Relaxed structures from a DFT study of these cases:
- dicarbonyl(methylcyclopentadienyl)(nitrosyl)molybdenum adsorbed on amorphous Si3N4 with 4.3 NH2 and 4.3 NH per nm²
- the reaction Mo(MeCp)(CO)2(NO) → Mo(MeCp)(CO)(NO)* + CO (Mo(MeCp)(CO)2(NO) = dicarbonyl(methylcyclopentadienyl)(nitrosyl)molybdenum) on amorphous Si3N4 with 4.3 NH2 and 4.3 NH per nm²
- the reaction N-H* + Mo(MeCp)(CO)2(NO) → N-Mo(CO)2(NO)* + MeCpH (Mo(MeCp)(CO)2(NO) = dicarbonyl(methylcyclopentadienyl)(nitrosyl)molybdenum) on amorphous Si3N4 with 4.3 NH2 and 4.3 NH per nm²

They can include metastable forms and reference structures, such as a clean host or a free molecule. Learned potentials proposed many of the starting structures, and made any amorphous part.

A slab (C7H35MoN47O2Si31), relaxed in r2SCAN+rVV10 with the first 39 atoms held:
123
Lattice="10.7284 0 0 0.5929 10.8538 0 0 0 32.5" pbc="T T F"
H 2.188 4.547 6
H 5.754 2.33 6.18
H 10.494 4.26 6.169
H 3.997 7.335 6.398
H 6.981 8.052 6.418
H 3.483 2.948 6.589
H 6.258 10.457 6.727
H 5.228 4.858 6.786
Si 1.007 4.578 6.898
H 1.956 8.568 7.009
H 10.335 1.802 7.178
N 3.734 6.919 7.282
Si 5.192 1.868 7.478
N 3.711 2.662 7.536
N 8.811 6.255 7.483
H 2.967 10.382 7.474
N 5.474 0.144 7.553
H 8.732 0.884 7.606
H 11.187 8.916 7.608
N 0.959 6.191 7.706
Si 7.428 7.49 7.714
N 8.138 0.096 7.828
Si 4.791 5.75 7.882
Si 2.231 7.385 7.867
N 10.335 8.554 8.019
N 1.193 3.546 8.276
Si 10.277 6.88 8.401
N 3.258 10.443 8.433
Si 10.619 2.415 8.501
N 6.178 6.616 8.522
Si 6.696 0.455 8.708
N 6.376 2.136 8.84
Si 2.89 3.427 8.774
Si 9.291 9.658 8.783
Si 8.696 4.95 8.914
N 7.897 8.588 8.904
N 9.094 3.269 8.985
N 3.942 4.813 9.137
N 2.371 7.853 9.543
Si 2.248 0.793 9.615
N 0.528 1.137 9.567
Si 3.478 9.26 9.638
Si 7.493 3.032 9.847
N 9.788 5.974 9.783
N 7.279 4.751 9.902
N 3.064 2.26 9.999
N 4.982 8.647 9.987
Si 6.629 8.936 10.011
Si 6.411 6.205 10.218
N 7.108 10.536 10.343
N 9.653 10.503 10.314
Si 3.929 5.072 10.826
N 3.378 10.555 10.82
Si 10.514 0.279 10.912
Si 2.019 7.05 11.097
N 4.999 6.274 11.219
N 6.935 7.649 11.16
N 2.312 5.326 11.286
Si 10.042 5.748 11.436
N 7.779 2.462 11.464
Si 8.431 10.293 11.505
Si 3.642 2.446 11.624
N 4.651 3.77 11.596
Si 4.808 7.947 11.626
N 0.42 7.036 11.717
N 0.934 9.704 11.685
N 10.517 4.115 11.791
N 3.091 8.014 12.114
N 4.714 1.247 12.225
N 10.459 1.368 12.28
Si 9.42 2.792 12.276
N 8.98 8.814 12.336
Si 4.328 10.706 12.282
Si 1.436 4.264 12.403
Si 10.642 8.521 12.391
Si 6.429 1.738 12.529
H 5.092 3.997 12.484
N 8.768 6.05 12.536
N 2.221 2.71 12.601
Si 7.889 7.493 12.59
N 5.217 9.29 12.694
Si 2.173 9.345 12.816
N 7.245 0.265 12.866
H 6.174 9.582 12.879
H 8.486 5.277 13.132
Si 1.243 1.417 13.253
N 2.899 10.83 13.339
H 7.663 0.112 13.779
N 6.206 2.816 13.827
N 9.007 3.24 13.898
N 0.974 8.521 13.868
N 1.399 4.993 13.978
N 6.95 7.398 14.003
H 1.283 7.561 14.023
H 6.944 3.416 14.162
H 0.575 5.537 14.207
H 6.226 8.057 14.238
H 9.832 3.584 14.379
H 8.638 2.486 14.472
H 5.481 2.638 14.503
H 1.555 4.33 14.727
N 0.771 1.868 14.843
H 7.41 7.047 14.832
H 10.637 1.467 15.187
H 1.49 1.734 15.542
O 8.598 0.458 15.569
H 3.348 8.077 15.682
N 9.95 10.372 15.66
Mo 11.105 9.044 15.941
C 9.704 7.724 16.111
O 8.899 6.927 16.404
H 3.007 10.634 16.351
C 2.68 8.443 16.451
C 2.483 9.801 16.79
H 1.75 6.568 17.209
C 1.821 7.646 17.238
C 1.467 9.841 17.796
C 1.052 8.507 18.093
H 1.094 10.729 18.287
H 10.324 7.173 18.931
C 10.875 8.075 19.199
H 10.149 8.852 19.437
H 0.722 7.862 20.104

A slab (C7H35MoN47O2Si31), relaxed in r2SCAN+rVV10 with the first 39 atoms held:
123
Lattice="10.7284 0 0 0.5929 10.8538 0 0 0 32.5" pbc="T T F"
H 2.188 4.547 6
H 5.754 2.33 6.18
H 10.494 4.26 6.169
H 3.997 7.335 6.398
H 6.981 8.052 6.418
H 3.483 2.948 6.589
H 6.258 10.457 6.727
H 5.228 4.858 6.786
Si 1.007 4.578 6.898
H 1.956 8.568 7.009
H 10.335 1.802 7.178
N 3.734 6.919 7.282
Si 5.192 1.868 7.478
N 3.711 2.662 7.536
N 8.811 6.255 7.483
H 2.967 10.382 7.474
N 5.474 0.144 7.553
H 8.732 0.884 7.606
H 11.187 8.916 7.608
N 0.959 6.191 7.706
Si 7.428 7.49 7.714
N 8.138 0.096 7.828
Si 4.791 5.75 7.882
Si 2.231 7.385 7.867
N 10.335 8.554 8.019
N 1.193 3.546 8.276
Si 10.277 6.88 8.401
N 3.258 10.443 8.433
Si 10.619 2.415 8.501
N 6.178 6.616 8.522
Si 6.696 0.455 8.708
N 6.376 2.136 8.84
Si 2.89 3.427 8.774
Si 9.291 9.658 8.783
Si 8.696 4.95 8.914
N 7.897 8.588 8.904
N 9.094 3.269 8.985
N 3.942 4.813 9.137
N 2.371 7.853 9.543
Si 2.246 0.792 9.614
N 0.527 1.142 9.573
Si 3.474 9.262 9.638
Si 7.492 3.033 9.848
N 9.797 5.955 9.785
N 7.276 4.751 9.897
N 3.074 2.253 9.986
N 4.977 8.648 9.988
Si 6.625 8.938 10.008
Si 6.412 6.206 10.22
N 7.103 10.538 10.341
N 9.649 10.506 10.314
Si 3.933 5.075 10.823
N 3.372 10.556 10.821
Si 10.508 0.284 10.915
Si 2.009 7.062 11.093
N 5.001 6.274 11.223
N 6.927 7.656 11.159
N 2.32 5.339 11.291
N 7.774 2.467 11.468
Si 10.047 5.757 11.451
Si 8.424 10.3 11.503
Si 3.644 2.437 11.609
N 4.645 3.768 11.592
Si 4.806 7.949 11.627
N 0.405 7.068 11.674
N 0.93 9.712 11.689
N 10.525 4.13 11.863
N 3.085 8.009 12.125
N 4.707 1.241 12.224
N 10.444 1.368 12.288
Si 9.41 2.795 12.299
N 8.964 8.823 12.333
Si 4.312 10.704 12.288
Si 1.459 4.27 12.399
Si 10.626 8.533 12.38
Si 6.419 1.74 12.53
H 5.098 3.981 12.479
N 8.748 6.055 12.52
N 2.213 2.692 12.557
Si 7.88 7.5 12.588
N 5.208 9.291 12.699
Si 2.154 9.333 12.831
N 7.239 0.27 12.867
H 6.165 9.589 12.873
Si 1.239 1.425 13.238
H 8.508 5.303 13.159
N 2.879 10.824 13.347
H 7.654 0.113 13.779
N 6.179 2.823 13.823
N 8.963 3.228 13.915
N 1.504 5.119 13.918
N 0.934 8.516 13.868
N 6.942 7.402 14.004
H 1.165 7.532 14.032
H 2.432 5.463 14.142
H 6.932 3.4 14.17
H 6.24 8.083 14.247
H 9.77 3.589 14.41
H 8.618 2.455 14.479
H 5.475 2.609 14.511
H 1.169 4.582 14.711
N 0.785 1.98 14.804
H 7.414 7.059 14.83
H 10.744 1.49 15.245
H 1.557 2.029 15.457
O 8.574 0.542 15.594
H 3.354 8.231 15.709
N 9.925 10.451 15.652
Mo 11.088 9.129 15.93
C 9.685 7.807 16.128
H 2.95 10.806 16.24
O 8.871 7.023 16.425
C 2.675 8.615 16.46
C 2.447 9.986 16.728
H 1.784 6.764 17.319
C 1.839 7.842 17.291
H 0.361 1.316 17.7
C 1.439 10.076 17.74
C 1.06 8.744 18.088
C 0.355 0.473 18.392
H 10.065 0.352 18.76
H 11.092 8.466 18.864
H 0.991 0.738 19.241

A slab (H28N46Si31), relaxed in r2SCAN+rVV10 with the first 39 atoms held:
105
Lattice="10.7284 0 0 0.5929 10.8538 0 0 0 32.5" pbc="T T F"
H 2.188 4.547 6
H 5.754 2.33 6.18
H 10.494 4.26 6.169
H 3.997 7.335 6.398
H 6.981 8.052 6.418
H 3.483 2.948 6.589
H 6.258 10.457 6.727
H 5.228 4.858 6.786
Si 1.007 4.578 6.898
H 1.956 8.568 7.009
H 10.335 1.802 7.178
N 3.734 6.919 7.282
Si 5.192 1.868 7.478
N 3.711 2.662 7.536
N 8.811 6.255 7.483
H 2.967 10.382 7.474
N 5.474 0.144 7.553
H 8.732 0.884 7.606
H 11.187 8.916 7.608
N 0.959 6.191 7.706
Si 7.428 7.49 7.714
N 8.138 0.096 7.828
Si 4.791 5.75 7.882
Si 2.231 7.385 7.867
N 10.335 8.554 8.019
N 1.193 3.546 8.276
Si 10.277 6.88 8.401
N 3.258 10.443 8.433
Si 10.619 2.415 8.501
N 6.178 6.616 8.522
Si 6.696 0.455 8.708
N 6.376 2.136 8.84
Si 2.89 3.427 8.774
Si 9.291 9.658 8.783
Si 8.696 4.95 8.914
N 7.897 8.588 8.904
N 9.094 3.269 8.985
N 3.942 4.813 9.137
N 2.371 7.853 9.543
Si 2.26 0.795 9.617
N 0.538 1.134 9.558
Si 3.486 9.26 9.627
Si 7.498 3.029 9.837
N 9.798 5.966 9.785
N 7.273 4.739 9.89
N 3.067 2.265 10.006
N 4.98 8.624 9.998
Si 6.639 8.916 10.039
Si 6.424 6.198 10.215
N 7.101 10.53 10.345
N 9.645 10.517 10.317
Si 3.917 5.096 10.823
N 3.429 10.558 10.805
Si 10.525 0.267 10.897
Si 1.963 7.065 11.1
N 7.038 7.587 11.096
N 5.013 6.282 11.247
N 2.291 5.342 11.269
Si 10.036 5.743 11.443
N 7.791 2.458 11.457
Si 8.424 10.338 11.511
Si 3.645 2.45 11.634
N 4.625 3.793 11.604
Si 4.701 7.942 11.613
N 0.966 9.681 11.612
N 10.528 4.111 11.799
N 11.11 7.052 11.761
N 3.035 7.987 12.145
N 4.741 1.272 12.245
N 10.482 1.357 12.265
Si 9.441 2.777 12.272
Si 4.383 10.704 12.259
Si 1.446 4.258 12.395
Si 10.637 8.575 12.423
N 8.958 8.862 12.376
Si 6.454 1.777 12.537
H 5.098 4.014 12.475
N 8.722 6.017 12.503
Si 7.92 7.504 12.539
N 2.22 2.7 12.612
N 5.269 9.276 12.581
Si 2.147 9.365 12.839
N 7.386 0.391 12.9
Si 1.263 1.386 13.24
H 8.605 5.331 13.241
N 2.953 10.826 13.313
H 5.757 9.113 13.455
H 7.84 10.666 13.716
N 6.21 2.891 13.816
N 9.046 3.229 13.906
N 0.861 8.811 13.876
N 1.402 4.957 13.974
H 1.442 5.964 14.032
N 7.036 7.626 14.034
H 6.981 3.434 14.177
H 6.41 6.858 14.247
H 9.886 3.569 14.37
H 8.683 2.466 14.467
H 5.458 2.74 14.468
H 0.953 8.148 14.63
H 1.985 4.529 14.677
H 7.629 7.783 14.839
N 0.754 1.727 14.852
H 10.652 1.216 15.122
H 1.471 1.533 15.54

A slab (C2H27MoN47O3Si31), relaxed in r2SCAN+rVV10 with the first 39 atoms held:
111
Lattice="10.7284 0 0 0.5929 10.8538 0 0 0 32.5" pbc="T T F"
H 2.188 4.547 6
H 5.754 2.33 6.18
H 10.494 4.26 6.169
H 3.997 7.335 6.398
H 6.981 8.052 6.418
H 3.483 2.948 6.589
H 6.258 10.457 6.727
H 5.228 4.858 6.786
Si 1.007 4.578 6.898
H 1.956 8.568 7.009
H 10.335 1.802 7.178
N 3.734 6.919 7.282
Si 5.192 1.868 7.478
N 3.711 2.662 7.536
N 8.811 6.255 7.483
H 2.967 10.382 7.474
N 5.474 0.144 7.553
H 8.732 0.884 7.606
H 11.187 8.916 7.608
N 0.959 6.191 7.706
Si 7.428 7.49 7.714
N 8.138 0.096 7.828
Si 4.791 5.75 7.882
Si 2.231 7.385 7.867
N 10.335 8.554 8.019
N 1.193 3.546 8.276
Si 10.277 6.88 8.401
N 3.258 10.443 8.433
Si 10.619 2.415 8.501
N 6.178 6.616 8.522
Si 6.696 0.455 8.708
N 6.376 2.136 8.84
Si 2.89 3.427 8.774
Si 9.291 9.658 8.783
Si 8.696 4.95 8.914
N 7.897 8.588 8.904
N 9.094 3.269 8.985
N 3.942 4.813 9.137
N 2.371 7.853 9.543
Si 2.264 0.794 9.614
N 0.541 1.138 9.565
Si 3.484 9.261 9.631
Si 7.498 3.029 9.836
N 9.799 5.966 9.783
N 7.274 4.74 9.892
N 3.092 2.253 9.983
N 4.979 8.629 10.002
Si 6.639 8.918 10.04
Si 6.424 6.2 10.216
N 7.104 10.531 10.346
N 9.646 10.516 10.317
Si 3.921 5.094 10.827
N 3.424 10.56 10.812
Si 10.526 0.26 10.896
Si 1.965 7.066 11.106
N 7.034 7.591 11.1
N 5.012 6.284 11.247
N 2.3 5.343 11.293
Si 10.036 5.742 11.441
N 7.796 2.457 11.455
Si 8.425 10.334 11.514
Si 3.67 2.443 11.603
N 4.644 3.789 11.591
Si 4.705 7.944 11.617
N 0.965 9.679 11.618
N 10.519 4.101 11.778
N 11.109 7.052 11.757
N 3.036 7.992 12.144
N 4.749 1.266 12.24
N 10.482 1.352 12.273
Si 9.439 2.774 12.26
Si 4.384 10.705 12.264
Si 1.44 4.243 12.387
Si 10.637 8.57 12.43
N 8.959 8.86 12.377
Si 6.46 1.778 12.542
N 2.222 2.682 12.533
H 5.089 3.996 12.482
N 8.726 6.022 12.503
Si 7.917 7.507 12.546
N 5.261 9.277 12.592
Si 2.144 9.358 12.845
N 7.392 0.39 12.9
Si 1.291 1.389 13.183
H 8.565 5.322 13.216
N 2.942 10.83 13.324
H 5.757 9.114 13.462
H 7.871 10.681 13.731
N 6.219 2.908 13.801
N 9.074 3.244 13.894
N 0.862 8.806 13.88
N 1.402 4.824 14.005
H 1.365 5.838 14.04
N 7.035 7.629 14.034
H 6.991 3.477 14.112
H 9.816 3.782 14.331
H 6.396 6.879 14.267
H 8.667 2.578 14.536
H 5.563 2.697 14.537
H 0.96 8.152 14.643
H 7.604 7.829 14.846
N 0.915 1.83 14.862
H 10.643 1.844 15.028
H 1.298 1.114 15.472
Mo 1.854 3.821 15.748
C 3.543 3 16.257
O 4.571 2.53 16.515
C 2.517 5.526 16.492
O 2.897 6.516 16.939
N 1.204 3.386 17.387
O 0.687 3.251 18.434

A slab (C2H27MoN47O3Si31), relaxed in r2SCAN+rVV10 with the first 39 atoms held:
111
Lattice="10.7284 0 0 0.5929 10.8538 0 0 0 32.5" pbc="T T F"
H 2.188 4.547 6
H 5.754 2.33 6.18
H 10.494 4.26 6.169
H 3.997 7.335 6.398
H 6.981 8.052 6.418
H 3.483 2.948 6.589
H 6.258 10.457 6.727
H 5.228 4.858 6.786
Si 1.007 4.578 6.898
H 1.956 8.568 7.009
H 10.335 1.802 7.178
N 3.734 6.919 7.282
Si 5.192 1.868 7.478
N 3.711 2.662 7.536
N 8.811 6.255 7.483
H 2.967 10.382 7.474
N 5.474 0.144 7.553
H 8.732 0.884 7.606
H 11.187 8.916 7.608
N 0.959 6.191 7.706
Si 7.428 7.49 7.714
N 8.138 0.096 7.828
Si 4.791 5.75 7.882
Si 2.231 7.385 7.867
N 10.335 8.554 8.019
N 1.193 3.546 8.276
Si 10.277 6.88 8.401
N 3.258 10.443 8.433
Si 10.619 2.415 8.501
N 6.178 6.616 8.522
Si 6.696 0.455 8.708
N 6.376 2.136 8.84
Si 2.89 3.427 8.774
Si 9.291 9.658 8.783
Si 8.696 4.95 8.914
N 7.897 8.588 8.904
N 9.094 3.269 8.985
N 3.942 4.813 9.137
N 2.371 7.853 9.543
N 0.54 1.125 9.546
Si 2.263 0.794 9.617
Si 3.49 9.259 9.632
Si 7.505 3.027 9.832
N 9.79 5.976 9.778
N 7.274 4.737 9.891
N 3.045 2.277 10.028
N 4.984 8.628 10.002
Si 6.642 8.917 10.042
Si 6.427 6.198 10.216
N 7.108 10.531 10.346
N 9.651 10.51 10.312
Si 3.923 5.093 10.829
N 3.439 10.565 10.81
Si 10.535 0.248 10.878
Si 1.974 7.062 11.106
N 7.031 7.591 11.106
N 5.016 6.28 11.241
N 2.308 5.342 11.308
N 7.824 2.438 11.437
Si 10.037 5.741 11.427
Si 8.434 10.323 11.51
Si 3.685 2.449 11.632
N 4.652 3.792 11.59
Si 4.72 7.939 11.619
N 0.972 9.673 11.61
N 10.534 4.094 11.717
N 0.389 7.042 11.753
N 3.048 7.99 12.137
N 10.517 1.36 12.238
Si 9.46 2.78 12.236
N 4.764 1.269 12.254
Si 4.397 10.703 12.266
H 5.174 4.003 12.436
Si 1.408 4.286 12.418
Si 10.645 8.561 12.421
N 8.971 8.85 12.361
Si 6.494 1.77 12.535
N 8.726 6.01 12.49
Si 7.925 7.501 12.55
N 5.268 9.275 12.594
N 2.277 2.717 12.684
Si 2.152 9.344 12.835
N 7.411 0.379 12.896
Si 1.273 1.349 13.193
H 8.612 5.331 13.233
N 2.943 10.817 13.313
H 5.781 9.117 13.457
H 7.892 10.682 13.736
N 6.319 2.932 13.753
N 9.141 3.277 13.866
N 0.87 8.796 13.872
H 7.061 3.576 13.977
N 7.068 7.651 14.039
N 1.271 4.685 14.053
H 9.912 3.818 14.261
H 1.194 5.655 14.326
H 6.428 6.921 14.324
H 5.569 2.908 14.425
H 8.707 2.657 14.534
H 0.978 8.111 14.606
H 7.63 7.928 14.833
N 0.934 1.769 14.867
H 10.745 2.162 15.038
Mo 2.656 3.342 15.017
C 4.073 4.701 14.953
O 4.876 5.536 14.959
H 1.083 0.985 15.492
C 3.89 1.83 15.473
O 4.595 0.961 15.762
N 2.5 3.671 16.776
O 2.363 3.856 17.926

A slab (C8H35MoN47O3Si31), relaxed in r2SCAN+rVV10 with the first 39 atoms held:
125
Lattice="10.7284 0 0 0.5929 10.8538 0 0 0 32.5" pbc="T T F"
H 2.188 4.547 6
H 5.754 2.33 6.18
H 10.494 4.26 6.169
H 3.997 7.335 6.398
H 6.981 8.052 6.418
H 3.483 2.948 6.589
H 6.258 10.457 6.727
H 5.228 4.858 6.786
Si 1.007 4.578 6.898
H 1.956 8.568 7.009
H 10.335 1.802 7.178
N 3.734 6.919 7.282
Si 5.192 1.868 7.478
N 3.711 2.662 7.536
N 8.811 6.255 7.483
H 2.967 10.382 7.474
N 5.474 0.144 7.553
H 8.732 0.884 7.606
H 11.187 8.916 7.608
N 0.959 6.191 7.706
Si 7.428 7.49 7.714
N 8.138 0.096 7.828
Si 4.791 5.75 7.882
Si 2.231 7.385 7.867
N 10.335 8.554 8.019
N 1.193 3.546 8.276
Si 10.277 6.88 8.401
N 3.258 10.443 8.433
Si 10.619 2.415 8.501
N 6.178 6.616 8.522
Si 6.696 0.455 8.708
N 6.376 2.136 8.84
Si 2.89 3.427 8.774
Si 9.291 9.658 8.783
Si 8.696 4.95 8.914
N 7.897 8.588 8.904
N 9.094 3.269 8.985
N 3.942 4.813 9.137
N 2.371 7.853 9.543
Si 2.263 0.794 9.615
N 0.54 1.131 9.552
Si 3.495 9.255 9.622
Si 7.497 3.034 9.837
N 9.796 5.974 9.787
N 7.275 4.744 9.888
N 3.058 2.27 10.014
N 4.988 8.621 9.988
Si 6.644 8.92 10.042
Si 6.43 6.204 10.219
N 7.104 10.534 10.34
N 9.646 10.514 10.314
Si 3.918 5.09 10.829
N 3.436 10.552 10.798
Si 10.52 0.273 10.886
Si 1.972 7.054 11.102
N 7.03 7.6 11.117
N 5.016 6.276 11.24
N 2.295 5.331 11.305
Si 10.02 5.758 11.446
N 7.792 2.484 11.46
Si 8.422 10.344 11.514
Si 3.638 2.454 11.644
N 4.62 3.793 11.618
Si 4.732 7.937 11.608
N 0.968 9.703 11.636
N 10.501 4.124 11.803
N 0.387 7.06 11.766
N 3.052 7.982 12.122
N 4.744 1.281 12.236
N 10.481 1.366 12.25
Si 4.406 10.711 12.242
Si 9.429 2.778 12.275
Si 1.409 4.244 12.409
Si 10.643 8.582 12.414
N 8.974 8.875 12.377
Si 6.455 1.791 12.541
H 5.092 4.008 12.494
N 8.713 6.034 12.513
N 2.205 2.698 12.629
Si 7.919 7.531 12.578
N 5.271 9.281 12.573
Si 2.196 9.355 12.805
N 7.367 0.397 12.876
Si 1.263 1.344 13.209
H 8.583 5.354 13.252
N 2.966 10.83 13.281
H 5.796 9.127 13.428
N 6.209 2.909 13.814
H 7.922 10.762 13.763
N 9.082 3.191 13.926
N 0.926 8.748 13.896
N 1.224 4.812 14.032
N 7.083 7.687 14.063
H 6.996 3.427 14.177
H 0.698 5.665 14.169
H 9.84 3.703 14.37
H 1.205 7.892 14.372
H 8.724 2.468 14.538
H 5.521 2.69 14.519
H 4.142 6.186 14.481
H 6.527 6.94 14.453
H 2.05 4.847 14.614
H 7.483 8.262 14.793
H 3.938 8.943 14.779
N 0.752 1.292 14.895
H 10.786 1.982 15.157
H 1.553 1.428 15.506
N 9.453 10.308 15.528
C 4.119 6.139 15.575
O 8.255 10.318 15.589
C 3.422 8.617 15.67
Mo 11.205 10.037 15.801
H 3.637 5.202 15.872
H 5.153 6.054 15.934
C 3.436 7.328 16.176
C 2.719 9.478 16.589
C 10.572 8.381 16.663
H 3.031 10.514 16.723
O 10.061 7.453 17.112
C 2.787 7.346 17.449
C 10.415 0.097 17.542
C 2.398 8.637 17.73
H 2.615 6.48 18.076
O 10.264 0.594 18.569
H 1.921 8.975 18.639
